Relaxed structures: Fm-3m CaS(100) on P-3m1 Rb2PtC2(10-10)

9 cells of CaS(100) on 5 of Rb2PtC2(10-10), with [01-1] along [1-21-6]; the film is strained by −0.8% and −3.7% in the plane and +1.0% along its normal. The learned potential PET-MAD placed the film on the substrate, for up to three pairs of terminations. DFT then relaxed up to 6 Å on each side of the interface, with the rest of the substrate held and the rest of the film rigid, and the same atoms of each slab alone.

The interface (50 C, 63 Ca, 25 Pt, 50 Rb and 63 S atoms), relaxed in r2SCAN+rVV10:
251
Lattice="-10.3811 5.3518 0 -5.1905 -10.7036 0 0 0 56" pbc="T T F"
Rb -8.747 -8.028 7.061
Rb -13.937 -2.676 7.061
Rb -8.747 -2.676 7.061
Rb -3.556 -2.676 7.061
Rb -8.747 2.676 7.061
C -13.824 -5.356 8.499
C -12.558 -5.357 8.481
Pt -10.598 -5.36 8.462
C -8.633 -5.356 8.499
C -7.368 -5.357 8.481
Pt -5.407 -5.36 8.462
C -3.443 -5.356 8.499
C -12.558 -0.005 8.481
Pt -10.598 -0.008 8.462
C -8.633 -0.004 8.499
C -7.368 -0.005 8.481
Pt -5.407 -0.008 8.462
C -3.443 -0.005 8.499
C -2.177 -0.005 8.481
Pt -0.216 -0.008 8.462
Rb -6.643 -8.03 10.061
Rb -11.834 -2.678 10.061
Rb -6.643 -2.678 10.061
Rb -1.453 -2.678 10.061
Rb -6.643 2.674 10.061
Rb -14.159 -5.35 11.539
Rb -8.969 -5.35 11.539
Rb -3.778 -5.35 11.539
Rb -8.969 0.001 11.539
Rb -3.778 0.001 11.539
C -8.421 -8.028 13.081
C -7.151 -8.028 13.081
Pt -5.191 -8.028 13.081
C -13.611 -2.676 13.081
C -12.341 -2.676 13.081
Pt -10.381 -2.676 13.081
C -8.421 -2.676 13.081
C -7.151 -2.676 13.081
Pt -5.191 -2.676 13.081
C -3.23 -2.676 13.081
C -1.96 -2.676 13.081
Pt -10.381 2.676 13.081
C -8.421 2.676 13.081
C -7.151 2.676 13.081
Pt -5.191 2.676 13.081
Rb -11.848 -5.352 14.626
Rb -6.658 -5.352 14.626
Rb -11.848 0 14.626
Rb -6.658 0 14.626
Rb -1.467 0 14.626
Rb -8.914 -8.028 16.171
Rb -14.104 -2.676 16.171
Rb -8.914 -2.676 16.171
Rb -3.723 -2.676 16.171
Rb -8.914 2.676 16.171
C -13.611 -5.352 17.716
C -12.341 -5.352 17.716
Pt -10.381 -5.352 17.716
C -8.421 -5.352 17.716
C -7.151 -5.352 17.716
Pt -5.191 -5.352 17.716
C -3.23 -5.352 17.716
C -12.341 0 17.716
Pt -10.381 0 17.716
C -8.421 0 17.716
C -7.151 0 17.716
Pt -5.191 0 17.716
C -3.23 0 17.716
C -1.96 0 17.716
Pt 0 0 17.716
Rb -6.658 -8.028 19.261
Rb -11.848 -2.676 19.261
Rb -6.658 -2.676 19.261
Rb -1.467 -2.676 19.261
Rb -6.658 2.676 19.261
Rb -14.104 -5.352 20.805
Rb -8.914 -5.352 20.805
Rb -3.723 -5.352 20.805
Rb -8.914 0 20.805
Rb -3.723 0 20.805
C -8.421 -8.028 22.351
C -7.151 -8.028 22.351
Pt -5.191 -8.028 22.351
C -13.611 -2.676 22.351
C -12.341 -2.676 22.351
Pt -10.381 -2.676 22.351
C -8.421 -2.676 22.351
C -7.151 -2.676 22.351
Pt -5.191 -2.676 22.351
C -3.23 -2.676 22.351
C -1.96 -2.676 22.351
Pt -10.381 2.676 22.351
C -8.421 2.676 22.351
C -7.151 2.676 22.351
Pt -5.191 2.676 22.351
Rb -11.826 -5.351 23.933
Rb -6.642 -5.358 23.919
Rb -11.839 -0.004 23.915
Rb -6.64 0.004 23.91
Rb -1.464 0.006 23.927
Rb -8.954 -8.01 25.433
Rb -14.12 -2.699 25.437
Rb -8.933 -2.667 25.412
Rb -3.754 -2.683 25.401
Rb -8.958 2.68 25.401
C -7.014 -5.374 27.007
Pt -5.051 -5.377 27.017
C -3.09 -5.362 27.01
C -12.203 -5.339 27.031
C -8.281 -5.346 27.049
C -12.204 0.009 26.991
Pt -10.242 0.021 27.029
C -8.281 0.004 27.029
C -7.014 -0.007 26.986
Pt -5.052 0.001 26.99
C -3.09 0.014 27.01
C -1.822 0.014 27.008
Pt -15.43 -5.367 27.056
C -13.469 -5.362 27.062
Pt -10.24 -5.329 27.055
Rb -6.734 -2.717 28.342
Rb -6.765 -8.032 28.423
Rb -11.843 -2.639 28.415
Rb -1.633 -2.64 28.351
Rb -6.912 2.657 28.396
S -4.947 -8.892 31.645
S -8.351 -7.173 31.641
S -10.126 -1.832 31.634
S -8.361 1.818 31.633
Ca -5.761 -6.204 31.737
S -11.849 -5.36 31.677
S -3.167 -5.353 31.706
Ca -9.253 -4.509 31.652
S -6.662 -3.543 31.656
S -1.462 -1.823 31.659
S -4.937 -0.012 31.717
Ca -10.947 0.843 31.722
Ca -9.257 4.496 31.651
Ca -4.062 -2.683 31.811
Ca -7.538 -0.857 31.754
Ca -2.342 0.842 31.766
Ca -12.735 -2.685 31.878
Ca -5.753 2.672 31.859
Ca -4.935 -8.926 34.545
Ca -8.365 -7.139 34.543
Ca -11.843 -5.361 34.55
S -9.246 -4.476 34.527
Ca -6.664 -3.57 34.545
Ca -10.105 -1.805 34.541
Ca -1.449 -1.8 34.545
S -10.963 0.876 34.547
Ca -8.387 1.795 34.54
S -9.25 4.463 34.528
S -5.781 -6.24 34.553
Ca -3.184 -5.35 34.562
S -12.712 -2.684 34.602
S -4.057 -2.683 34.581
S -7.527 -0.889 34.556
Ca -4.925 -0.013 34.567
S -2.328 0.876 34.562
S -5.778 2.671 34.595
S -4.921 -8.926 37.414
S -8.381 -7.142 37.414
Ca -5.786 -6.25 37.414
S -11.841 -5.358 37.414
S -3.19 -5.358 37.414
Ca -9.246 -4.466 37.414
S -6.651 -3.574 37.414
Ca -12.706 -2.682 37.414
Ca -4.056 -2.682 37.414
S -10.111 -1.79 37.414
S -1.46 -1.79 37.414
Ca -7.516 -0.898 37.414
S -4.921 -0.007 37.414
Ca -10.976 0.885 37.414
Ca -2.325 0.885 37.414
S -8.381 1.777 37.414
Ca -5.786 2.669 37.414
Ca -9.246 4.453 37.414
Ca -4.921 -8.926 40.283
Ca -8.381 -7.142 40.283
S -5.786 -6.25 40.283
Ca -11.841 -5.358 40.283
Ca -3.19 -5.358 40.283
S -9.246 -4.466 40.283
Ca -6.651 -3.574 40.283
S -12.706 -2.682 40.283
S -4.056 -2.682 40.283
Ca -10.111 -1.79 40.283
Ca -1.46 -1.79 40.283
S -7.516 -0.898 40.283
Ca -4.921 -0.007 40.283
S -10.976 0.885 40.283
S -2.325 0.885 40.283
Ca -8.381 1.777 40.283
S -5.786 2.669 40.283
S -9.246 4.453 40.283
S -4.921 -8.926 43.153
S -8.381 -7.142 43.153
Ca -5.786 -6.25 43.153
S -11.841 -5.358 43.153
S -3.19 -5.358 43.153
Ca -9.246 -4.466 43.153
S -6.651 -3.574 43.153
Ca -12.706 -2.682 43.153
Ca -4.056 -2.682 43.153
S -10.111 -1.79 43.153
S -1.46 -1.79 43.153
Ca -7.516 -0.898 43.153
S -4.921 -0.007 43.153
Ca -10.976 0.885 43.153
Ca -2.325 0.885 43.153
S -8.381 1.777 43.153
Ca -5.786 2.669 43.153
Ca -9.246 4.453 43.153
Ca -4.917 -8.924 46.028
Ca -8.377 -7.14 46.028
S -5.782 -6.248 45.996
Ca -11.838 -5.356 46.028
Ca -3.187 -5.356 46.028
S -9.243 -4.464 45.996
Ca -6.647 -3.572 46.028
S -12.703 -2.68 45.996
S -4.052 -2.68 45.996
Ca -10.108 -1.788 46.028
Ca -1.457 -1.788 46.028
S -7.513 -0.896 45.996
Ca -4.917 -0.004 46.028
S -10.973 0.888 45.996
S -2.322 0.888 45.996
Ca -8.377 1.78 46.028
S -5.782 2.672 45.996
S -9.243 4.456 45.996
Ca -5.783 -6.25 48.814
Ca -9.244 -4.466 48.814
Ca -12.704 -2.682 48.814
Ca -4.053 -2.682 48.814
Ca -7.513 -0.898 48.814
Ca -10.974 0.886 48.814
Ca -2.323 0.886 48.814
Ca -5.783 2.67 48.814
Ca -9.244 4.454 48.814
S -4.918 -8.925 48.899
S -8.378 -7.141 48.899
S -11.839 -5.357 48.899
S -3.188 -5.357 48.899
S -6.648 -3.573 48.899
S -10.108 -1.789 48.899
S -1.458 -1.79 48.899
S -4.918 -0.005 48.899
S -8.378 1.778 48.899

The strained slab of Fm-3m CaS(100) alone (63 Ca and 63 S atoms), relaxed in r2SCAN+rVV10:
126
Lattice="-10.3811 5.3518 0 -5.1905 -10.7036 0 0 0 30.24" pbc="T T F"
S -4.918 -8.928 6.504
S -8.379 -7.144 6.504
S -11.839 -5.36 6.504
S -3.188 -5.36 6.504
S -6.649 -3.576 6.504
S -10.109 -1.792 6.504
S -1.458 -1.792 6.504
S -4.918 -0.008 6.504
S -8.379 1.776 6.505
Ca -5.783 -6.252 6.6
Ca -9.244 -4.468 6.6
Ca -12.704 -2.684 6.599
Ca -4.053 -2.684 6.6
Ca -7.513 -0.9 6.6
Ca -10.974 0.884 6.6
Ca -2.323 0.884 6.6
Ca -5.783 2.667 6.6
Ca -9.244 4.452 6.6
Ca -4.919 -8.928 9.379
Ca -8.379 -7.144 9.379
S -5.784 -6.252 9.4
Ca -11.84 -5.359 9.378
Ca -3.188 -5.36 9.379
S -9.244 -4.468 9.4
Ca -6.649 -3.576 9.379
S -12.705 -2.684 9.4
S -4.054 -2.684 9.4
Ca -10.109 -1.792 9.379
Ca -1.459 -1.792 9.379
S -7.514 -0.9 9.4
Ca -4.919 -0.008 9.379
S -10.974 0.884 9.4
S -2.324 0.884 9.4
Ca -8.379 1.776 9.379
S -5.784 2.668 9.4
S -9.244 4.452 9.401
S -4.919 -8.927 12.249
S -8.379 -7.143 12.249
Ca -5.784 -6.251 12.249
S -11.84 -5.359 12.249
S -3.189 -5.359 12.249
Ca -9.244 -4.467 12.249
S -6.649 -3.575 12.249
Ca -12.705 -2.683 12.249
Ca -4.054 -2.683 12.249
S -10.109 -1.791 12.249
S -1.459 -1.791 12.249
Ca -7.514 -0.9 12.249
S -4.919 -0.008 12.249
Ca -10.975 0.884 12.249
Ca -2.324 0.885 12.249
S -8.379 1.776 12.249
Ca -5.784 2.668 12.249
Ca -9.244 4.452 12.249
Ca -4.919 -8.927 15.119
Ca -8.379 -7.143 15.119
S -5.784 -6.251 15.119
Ca -11.84 -5.359 15.119
Ca -3.189 -5.359 15.119
S -9.244 -4.467 15.119
Ca -6.649 -3.575 15.119
S -12.705 -2.683 15.119
S -4.054 -2.683 15.119
Ca -10.109 -1.791 15.119
Ca -1.459 -1.791 15.119
S -7.514 -0.9 15.119
Ca -4.919 -0.008 15.119
S -10.975 0.884 15.119
S -2.324 0.885 15.119
Ca -8.379 1.776 15.119
S -5.784 2.668 15.119
S -9.244 4.452 15.119
S -4.919 -8.927 17.988
S -8.379 -7.143 17.988
Ca -5.784 -6.251 17.988
S -11.84 -5.359 17.988
S -3.189 -5.359 17.988
Ca -9.244 -4.467 17.988
S -6.649 -3.575 17.988
Ca -12.705 -2.683 17.988
Ca -4.054 -2.683 17.988
S -10.109 -1.791 17.988
S -1.459 -1.791 17.988
Ca -7.514 -0.9 17.988
S -4.919 -0.008 17.988
Ca -10.975 0.884 17.988
Ca -2.324 0.885 17.988
S -8.379 1.776 17.988
Ca -5.784 2.668 17.988
Ca -9.244 4.452 17.988
S -5.781 -6.249 20.831
S -9.241 -4.465 20.831
S -12.701 -2.681 20.831
S -4.051 -2.681 20.831
S -7.511 -0.897 20.831
S -10.971 0.887 20.831
S -2.32 0.887 20.831
S -5.781 2.671 20.831
S -9.241 4.455 20.831
Ca -4.915 -8.925 20.863
Ca -8.376 -7.141 20.863
Ca -11.836 -5.357 20.863
Ca -3.185 -5.357 20.863
Ca -6.646 -3.573 20.863
Ca -10.106 -1.789 20.863
Ca -1.455 -1.789 20.863
Ca -4.915 -0.005 20.863
Ca -8.376 1.779 20.863
Ca -5.782 -6.251 23.649
Ca -9.242 -4.467 23.649
Ca -12.702 -2.683 23.649
Ca -4.051 -2.683 23.649
Ca -7.512 -0.899 23.649
Ca -10.972 0.885 23.649
Ca -2.321 0.885 23.649
Ca -5.782 2.669 23.649
Ca -9.242 4.453 23.649
S -4.916 -8.926 23.734
S -8.377 -7.142 23.734
S -11.837 -5.358 23.734
S -3.186 -5.358 23.734
S -6.646 -3.574 23.734
S -10.107 -1.791 23.734
S -1.456 -1.79 23.734
S -4.916 -0.006 23.734
S -8.377 1.777 23.734
